Relaxed structures: ScAs3S6

In ScAs3S6, one As atom in 12 (site 3 of 3) was replaced by Si or Sb. All runs used one cell of 40 atoms, in which the atoms and the lattice relaxed.

ScAs3S6 (P21/m), relaxed in r2SCAN+D3(BJ)-ATM:
{"group": "P2_1/m", "cell": {"a": 10.943, "b": 3.528, "c": 11.467, "beta": 102.15}, "sites": [["As", "2e", 0.0399, 0.25, 0.2775], ["As", "2e", 0.3301, 0.75, 0.426], ["As", "2e", 0.3965, 0.25, 0.8456], ["S", "2e", 0.0362, 0.25, 0.8967], ["S", "2e", 0.1188, 0.75, 0.429], ["S", "2e", 0.2169, 0.25, 0.2066], ["S", "2e", 0.255, 0.75, 0.7899], ["S", "2e", 0.3695, 0.25, 0.035], ["S", "2e", 0.3765, 0.25, 0.5613], ["Sc", "2e", 0.1826, 0.75, 0.0269]]}

Si substituting for As (site 3 of 3) in ScAs3S6 (P21/m), 1 in 12, spin-polarized, relaxed in r2SCAN+D3(BJ):
40
Lattice="0 -7.0118 0 10.8653 0 -0.1681 -2.513 3.5059 11.3057" pbc="T T T"
S 3.899 -6.135 0.274
Sc 1.907 -4.382 0.255
S 3.899 -2.63 0.274
Sc 1.908 -0.876 0.32
S 10.228 -4.382 0.929
S 10.202 -0.876 1.012
As 6.159 -4.382 1.634
As 6.145 -0.876 1.679
S 1.888 -6.12 2.289
S 7.578 -6.128 2.259
S 1.888 -2.644 2.289
S 7.578 -2.637 2.259
As -0.22 -2.632 3.095
As -0.22 0.879 3.095
S 0.271 -4.382 4.812
As 2.583 -4.382 4.77
S 5.732 -4.382 4.823
S 0.265 -0.876 4.78
As 2.595 -0.876 4.769
S 5.817 -0.876 4.847
S 2.77 -2.62 6.292
S 2.77 0.867 6.292
As 5.911 -2.646 6.359
As 5.911 0.893 6.359
S 8.241 -2.759 6.496
S 8.241 1.006 6.496
As 8.583 -0.876 8.083
Si 8.429 -4.382 8.223
S 0.715 -0.876 8.818
S 6.443 -0.876 8.821
S 0.697 2.629 8.784
S 6.364 2.629 8.853
As 2.121 -2.642 9.444
As 2.121 0.889 9.444
S -1.912 -2.722 10.091
S -1.912 0.969 10.091
Sc 6.368 -2.638 10.842
S 4.371 -0.876 10.803
Sc 6.368 0.885 10.842
S 4.343 2.629 10.857

Si substituting for As (site 3 of 3) in ScAs3S6 (P21/m), 1 in 12, spin-polarized, relaxed in rVV10:
40
Lattice="0 -7.1891 0 11.096 0 -0.4095 -2.8209 3.5946 11.0874" pbc="T T T"
Sc 1.961 -4.493 0.268
Sc 1.948 -0.899 0.338
S 3.977 -6.292 0.36
S 3.977 -2.695 0.36
S 10.441 -4.493 0.649
S 10.406 -0.899 0.745
As 6.334 -4.493 1.389
As 6.318 -0.899 1.421
S 7.793 -6.284 1.981
S 7.793 -2.702 1.981
S 1.877 -6.277 2.345
S 1.877 -2.71 2.345
As -0.306 -2.696 3.141
As -0.306 0.899 3.141
S 5.561 -4.493 4.376
S 5.604 -0.899 4.403
As 2.506 -4.493 4.739
As 2.532 -0.899 4.74
S 0.131 -4.493 4.892
S 0.126 -0.899 4.86
S 8.271 -2.815 5.935
As 5.87 -2.715 5.939
As 5.87 0.918 5.939
S 8.271 1.018 5.935
S 2.815 -2.688 6.288
S 2.815 0.891 6.288
As 8.583 -0.899 7.532
Si 8.474 -4.493 7.736
S 6.381 -0.899 8.298
S 6.346 2.696 8.339
S 0.409 2.696 8.627
S 0.431 -0.899 8.66
As 1.89 -2.708 9.239
As 1.89 0.91 9.239
S -2.182 -2.785 9.898
S -2.182 0.988 9.898
S 4.244 -0.899 10.266
S 4.212 2.696 10.31
Sc 6.27 -2.704 10.359
Sc 6.27 0.907 10.359

Si substituting for As (site 3 of 3) in ScAs3S6 (P21/m), 1 in 12, spin-polarized, relaxed in r2SCAN+D3(BJ)-ATM:
40
Lattice="0 -7.0096 0 10.9013 0 -0.1995 -2.5518 3.5048 11.444" pbc="T T T"
S 3.893 -6.134 0.239
S 3.893 -2.628 0.239
Sc 1.901 -4.381 0.262
Sc 1.903 -0.876 0.328
S 10.261 -4.381 0.904
S 10.236 -0.876 0.986
As 6.192 -4.381 1.629
As 6.179 -0.876 1.674
S 1.901 -6.118 2.291
S 7.603 -6.125 2.271
S 1.901 -2.644 2.291
S 7.603 -2.637 2.271
As -0.208 -2.631 3.094
As -0.208 0.879 3.094
S 0.271 -4.381 4.818
As 2.581 -4.381 4.815
S 0.265 -0.876 4.785
As 2.593 -0.876 4.812
S 5.76 -4.381 4.884
S 5.853 -0.876 4.908
S 2.753 -2.619 6.336
S 2.753 0.866 6.336
As 5.92 -2.645 6.42
As 5.92 0.893 6.42
S 8.244 -2.762 6.607
S 8.244 1.01 6.607
As 8.572 -0.876 8.211
Si 8.404 -4.381 8.325
S 0.687 -0.876 8.893
S 6.427 -0.876 8.934
S 0.672 2.629 8.857
S 6.344 2.629 8.963
As 2.078 -2.641 9.548
As 2.078 0.888 9.548
S -1.952 -2.723 10.23
S -1.952 0.971 10.23
S 4.365 -0.876 10.937
Sc 6.361 -2.637 10.95
Sc 6.361 0.885 10.95
S 4.337 2.629 10.991

Sb substituting for As (site 3 of 3) in ScAs3S6 (P21/m), 1 in 12, relaxed in r2SCAN+D3(BJ):
40
Lattice="0 -7.0735 0 10.8433 0 0.208 -2.1473 3.5368 11.2453" pbc="T T T"
Sc 2.027 -4.421 0.315
Sc 1.933 -0.884 0.394
S 4 -6.205 0.492
S 4 -2.636 0.492
S 10.252 -4.421 1.304
S 10.207 -0.884 1.399
As 6.179 -4.421 1.913
As 6.154 -0.884 1.932
S 1.89 -6.177 2.359
S 1.89 -2.664 2.359
S 7.564 -6.186 2.564
S 7.564 -2.656 2.564
As -0.23 -2.65 3.111
As -0.23 0.882 3.111
S 0.244 -4.421 4.816
As 2.555 -4.421 4.848
S 0.242 -0.884 4.792
As 2.594 -0.884 4.832
S 5.757 -4.421 5.126
S 5.603 -0.884 5.137
S 2.656 -2.643 6.356
S 8.213 -2.603 6.426
S 8.213 0.835 6.426
S 2.656 0.875 6.356
As 5.917 -2.656 6.636
As 5.917 0.887 6.636
As 8.76 -0.884 7.879
Sb 9.243 -4.421 8.446
S 1.359 2.653 8.932
S 1.228 -0.884 9.044
S 6.835 -0.884 9.055
S 6.887 2.653 9.142
As 2.687 -2.628 9.652
As 2.687 0.86 9.652
S -1.409 -2.665 10.114
S -1.409 0.897 10.114
S 4.825 -0.884 11.044
Sc 6.831 -2.663 11.109
Sc 6.831 0.894 11.109
S 4.801 2.653 11.073

Sb substituting for As (site 3 of 3) in ScAs3S6 (P21/m), 1 in 12, relaxed in rVV10:
40
Lattice="0 -7.2577 0 11.1277 0 -0.1751 -2.5965 3.6289 11.0125" pbc="T T T"
Sc 2.026 -4.536 0.317
Sc 1.966 -0.907 0.38
S 4.056 -6.354 0.525
S 4.056 -2.718 0.525
S 10.489 -4.536 0.921
S 10.464 -0.907 0.993
As 6.391 -4.536 1.548
As 6.36 -0.907 1.57
S 7.833 -6.346 2.136
S 7.833 -2.726 2.136
S 1.874 -6.345 2.401
S 1.874 -2.727 2.401
As -0.315 -2.715 3.159
As -0.315 0.9 3.159
S 5.607 -4.536 4.543
S 5.491 -0.907 4.55
As 2.508 -4.536 4.775
As 2.534 -0.907 4.764
S 0.128 -4.536 4.901
S 0.111 -0.907 4.888
S 8.238 -2.645 5.782
S 8.238 0.83 5.782
As 5.874 -2.724 6.084
As 5.874 0.91 6.084
S 2.796 -2.717 6.308
S 2.796 0.903 6.308
As 8.742 -0.907 7.349
Sb 9.085 -4.536 7.734
S 6.679 -0.907 8.413
S 6.68 2.722 8.487
S 0.856 2.722 8.734
S 0.744 -0.907 8.791
As 2.25 -2.696 9.36
As 2.25 0.881 9.36
S -1.87 -2.734 9.908
S -1.87 0.92 9.908
S 4.567 -0.907 10.362
S 4.528 2.722 10.401
Sc 6.598 -2.731 10.5
Sc 6.598 0.916 10.5

Sb substituting for As (site 3 of 3) in ScAs3S6 (P21/m), 1 in 12, relaxed in r2SCAN+D3(BJ)-ATM:
40
Lattice="0 -7.0681 0 10.868 0 0.2089 -2.1543 3.534 11.4072" pbc="T T T"
Sc 2.042 -4.418 0.314
Sc 1.924 -0.884 0.413
S 4 -6.21 0.471
S 4 -2.625 0.471
S 10.286 -4.418 1.297
S 10.23 -0.884 1.402
As 6.209 -4.418 1.94
As 6.183 -0.884 1.959
S 1.905 -6.17 2.367
S 1.905 -2.666 2.367
S 7.571 -6.18 2.633
S 7.571 -2.655 2.633
As -0.219 -2.651 3.108
As -0.219 0.884 3.108
S 0.227 -4.418 4.823
S 0.227 -0.884 4.794
As 2.535 -4.418 4.916
As 2.574 -0.884 4.891
S 5.772 -4.418 5.23
S 5.61 -0.884 5.242
S 2.602 -2.637 6.421
S 2.602 0.87 6.421
S 8.219 -2.604 6.562
S 8.219 0.837 6.562
As 5.923 -2.654 6.741
As 5.923 0.887 6.741
As 8.754 -0.884 8.009
Sb 9.272 -4.418 8.617
S 1.408 2.651 9.017
S 1.245 -0.884 9.178
S 6.842 -0.884 9.207
S 6.91 2.651 9.301
As 2.698 -2.627 9.802
As 2.698 0.86 9.802
S -1.401 -2.665 10.27
S -1.401 0.898 10.27
S 4.861 -0.884 11.238
Sc 6.865 -2.66 11.259
Sc 6.865 0.893 11.259
S 4.836 2.651 11.265
